Relaxed structures from a DFT study of HfCl4 adsorbed on fluorinated bixbyite In2O3(111), with 10.1 F per nm²

They can include metastable forms and reference structures, such as a clean host or a free molecule. Learned potentials proposed many of the starting structures, and made any amorphous part.

A slab (Cl4F18HfIn48O63), relaxed in r2SCAN+rVV10 with the first 40 atoms held:
134
Lattice="14.3236 0 0 -7.1618 12.4046 0 0 0 30" pbc="T T F"
O -0.072 6.263 5
O 1.769 9.211 5
O -1.705 9.331 5
O 3.417 6.011 5.369
O -3.668 6.436 5.37
O 0.243 12.359 5.369
O 10.505 0.03 5.508
O 8.788 2.981 5.468
O 1.933 3.287 5.507
O 5.347 3.3 5.468
O 7.343 6.12 5.468
O 9.039 9.083 5.508
In -0.003 8.268 5.784
In 6.966 1.944 5.857
In 9.152 5.06 5.857
In 5.36 5.396 5.857
In -1.804 5.543 5.966
In 3.259 8.071 5.965
In -1.462 11.191 5.966
In 10.611 2.016 6.104
In 3.6 2.203 6.105
In 1.517 5.307 6.093
In 7.268 8.181 6.105
In -3.327 8.433 6.094
In 1.802 11.065 6.093
In 0.326 2.225 6.333
In -5.4 11.005 6.333
In 5.066 11.575 6.333
O 1.904 0.682 6.372
O 12.775 1.308 6.37
O 6.798 10.41 6.373
O 5.116 0.781 6.595
O 11.085 4.04 6.595
O 5.277 7.579 6.595
O -0.346 4.232 6.854
O 3.665 9.989 6.854
O -3.326 10.585 6.854
O 1.596 7.308 7.069
O -1.633 7.364 7.07
O 0.03 10.133 7.069
O 7.232 2.225 7.913
O 5.414 5.05 7.943
O 8.804 5.16 7.92
O 10.543 1.828 8.209
O 3.448 2.372 8.218
O 7.472 8.175 8.225
O 1.979 11.62 8.327
O 1.906 4.89 8.412
O -3.916 8.292 8.367
O 0.303 2.015 8.504
O -5.613 11.14 8.483
O 5.316 11.682 8.455
In 2.051 0.831 8.788
In 5.351 1.305 8.782
In 12.567 1.354 8.765
In 10.499 4.042 8.761
In 5.622 7.083 8.793
In 6.847 10.177 8.781
In 7.15 4.094 8.952
In -0.009 4.197 9.015
In -3.578 10.297 8.991
In 3.547 10.329 8.956
In 8.717 1.165 9.073
In 8.943 6.948 9.148
In 1.744 6.973 9.118
In -2.048 7.377 9.138
In 0.252 10.487 9.13
In 3.787 4.257 9.207
O 5.155 9.045 9.484
O -3.277 12.353 9.542
O 6.853 0.103 9.615
O -1.95 3.407 9.555
O -1.589 9.466 9.564
O -0.275 6.293 9.656
O 3.803 6.441 9.733
O 1.826 9.039 9.71
O 10.807 5.919 9.775
O 5.519 3.113 9.951
O 8.901 3.256 9.957
O 7.113 5.927 9.95
O 1.652 0.904 10.896
O 12.678 0.919 10.854
O 7.175 10.415 10.896
O 3.699 10.822 11.005
O 9.079 0.857 11.125
O 3.228 3.801 11.237
O 8.85 7.536 11.205
O -3.809 10.188 11.158
O 0.121 4.005 11.267
F 1.75 6.423 11.303
O -1.97 7.447 11.534
F 5.871 7.524 11.533
O 0.162 10.599 11.47
In -1.68 2.945 11.681
In -1.677 9.476 11.737
In 3.836 6.631 11.826
In 5.342 9.57 11.761
In -3.602 12.264 11.761
In 7.157 12.318 11.76
In 7.191 0.222 11.855
O 5.314 1.029 11.938
In -0.276 6.147 11.905
In 1.994 9.638 11.886
In 1.656 2.756 12.006
In 7.424 5.961 12.049
In 10.577 6.46 11.971
In 10.865 0.205 12.065
In 9.104 2.935 12.085
In 4.998 3.051 12.101
F 7.063 3.617 12.171
F 5.294 5.215 12.181
In 8.804 9.37 12.175
F -2.124 4.951 12.405
O 9.277 4.979 12.426
F 0.347 8.257 12.41
O 3.622 8.546 12.488
O 10.993 2.215 12.658
F -0.132 1.744 12.896
F -5.488 11.439 12.906
F 5.475 11.568 12.939
F 3.01 1.468 13.048
F -2.155 11.013 13.021
F 6.983 9.295 13.187
F 2.316 11.359 13.184
F 7.959 1.544 13.328
F -4.028 8.255 13.26
F 2.97 5.749 13.47
F 1.54 3.512 13.934
F 7.138 6.556 13.886
Cl 0.135 5.96 14.393
Cl 4.547 3.548 14.682
Hf 2.436 4.826 15.209
Cl 3.15 6.718 16.365
Cl 1.65 3.589 17.015

A slab (Cl4F18HfIn48O63), relaxed in r2SCAN+rVV10 with the first 40 atoms held:
134
Lattice="14.3236 0 0 -7.1618 12.4046 0 0 0 30" pbc="T T F"
O -0.072 6.263 5
O 1.769 9.211 5
O -1.705 9.331 5
O 3.417 6.011 5.369
O -3.668 6.436 5.37
O 0.243 12.359 5.369
O 10.505 0.03 5.508
O 8.788 2.981 5.468
O 1.933 3.287 5.507
O 5.347 3.3 5.468
O 7.343 6.12 5.468
O 9.039 9.083 5.508
In -0.003 8.268 5.784
In 6.966 1.944 5.857
In 9.152 5.06 5.857
In 5.36 5.396 5.857
In -1.804 5.543 5.966
In 3.259 8.071 5.965
In -1.462 11.191 5.966
In 10.611 2.016 6.104
In 3.6 2.203 6.105
In 1.517 5.307 6.093
In 7.268 8.181 6.105
In -3.327 8.433 6.094
In 1.802 11.065 6.093
In 0.326 2.225 6.333
In -5.4 11.005 6.333
In 5.066 11.575 6.333
O 1.904 0.682 6.372
O 12.775 1.308 6.37
O 6.798 10.41 6.373
O 5.116 0.781 6.595
O 11.085 4.04 6.595
O 5.277 7.579 6.595
O -0.346 4.232 6.854
O 3.665 9.989 6.854
O -3.326 10.585 6.854
O 1.596 7.308 7.069
O -1.633 7.364 7.07
O 0.03 10.133 7.069
O 5.457 5.047 7.945
O 8.796 5.125 7.924
O 7.235 2.194 7.953
O 10.513 1.807 8.238
O 3.485 2.388 8.235
O 7.457 8.184 8.225
O -3.917 8.276 8.309
O 1.956 4.901 8.36
O 1.957 11.62 8.41
O 0.315 2.008 8.48
O -5.631 11.133 8.466
O 5.297 11.665 8.459
In 10.521 4.016 8.748
In 2.05 0.836 8.81
In 5.364 1.291 8.795
In 12.578 1.341 8.764
In 5.63 7.093 8.797
In 6.853 10.194 8.844
In 7.163 4.104 8.966
In 0.038 4.188 8.968
In -3.63 10.287 8.974
In 3.538 10.316 8.973
In 8.953 6.948 9.084
In 1.801 6.969 9.112
In -2.033 7.391 9.106
In 8.698 1.144 9.207
In 3.819 4.283 9.168
In 0.215 10.444 9.163
O -1.923 3.399 9.518
O 5.164 9.039 9.543
O -3.26 12.334 9.462
O -0.235 6.309 9.557
O -1.661 9.493 9.564
O 6.849 0.072 9.71
O 10.815 5.901 9.726
O 1.808 9.023 9.726
O 3.853 6.452 9.766
O 5.565 3.121 10.01
O 8.909 3.236 9.984
O 7.122 5.955 9.995
O 12.742 0.91 10.838
O 1.688 0.799 10.884
O 7.146 10.432 10.96
O 3.652 10.813 11.03
O 0.193 4.044 11.114
O 8.962 7.636 11.076
O -3.946 10.224 11.126
O 3.33 4.123 11.25
F 1.757 6.377 11.288
O 8.884 0.926 11.437
O -1.922 7.434 11.394
O 0.068 10.435 11.539
In -1.536 2.927 11.624
In -3.758 12.3 11.684
In -0.302 6.156 11.771
F 5.882 7.481 11.79
In -1.932 9.469 11.758
In 5.264 9.559 11.765
In -7.121 12.397 11.826
In 6.981 0.069 11.932
O 5.134 1.01 11.874
In 3.824 6.347 11.928
In -3.716 6.497 11.873
In 1.93 9.495 11.934
In 10.83 0.185 12.102
In 4.922 3.022 12.069
In 9.248 3.018 12.064
In 7.521 6.206 12.094
F -2.152 4.955 12.316
In 8.707 9.357 12.275
F 5.617 5.104 12.376
O 9.22 5.059 12.366
O 3.585 8.366 12.403
O 11.092 2.22 12.531
In 1.695 3.697 12.533
F 0.399 8.034 12.624
F 7.121 2.94 12.74
F 0.033 2.021 12.9
F 2.843 2.062 12.981
F -2.248 11.093 12.98
F -5.482 11.452 13.016
F 5.459 11.769 12.991
F -3.613 8.441 13.061
F 2.417 11.185 13.231
F 6.759 9.543 13.266
F 0.352 5.064 13.465
F 2.974 5.23 13.499
F 8.265 7.59 13.494
F 9.105 2.767 14.297
Cl 7.201 0.382 14.437
Cl 4.857 2.97 14.69
Hf 7.272 2.876 15.006
Cl 7.343 5.25 14.988
Cl 7.488 2.458 17.261
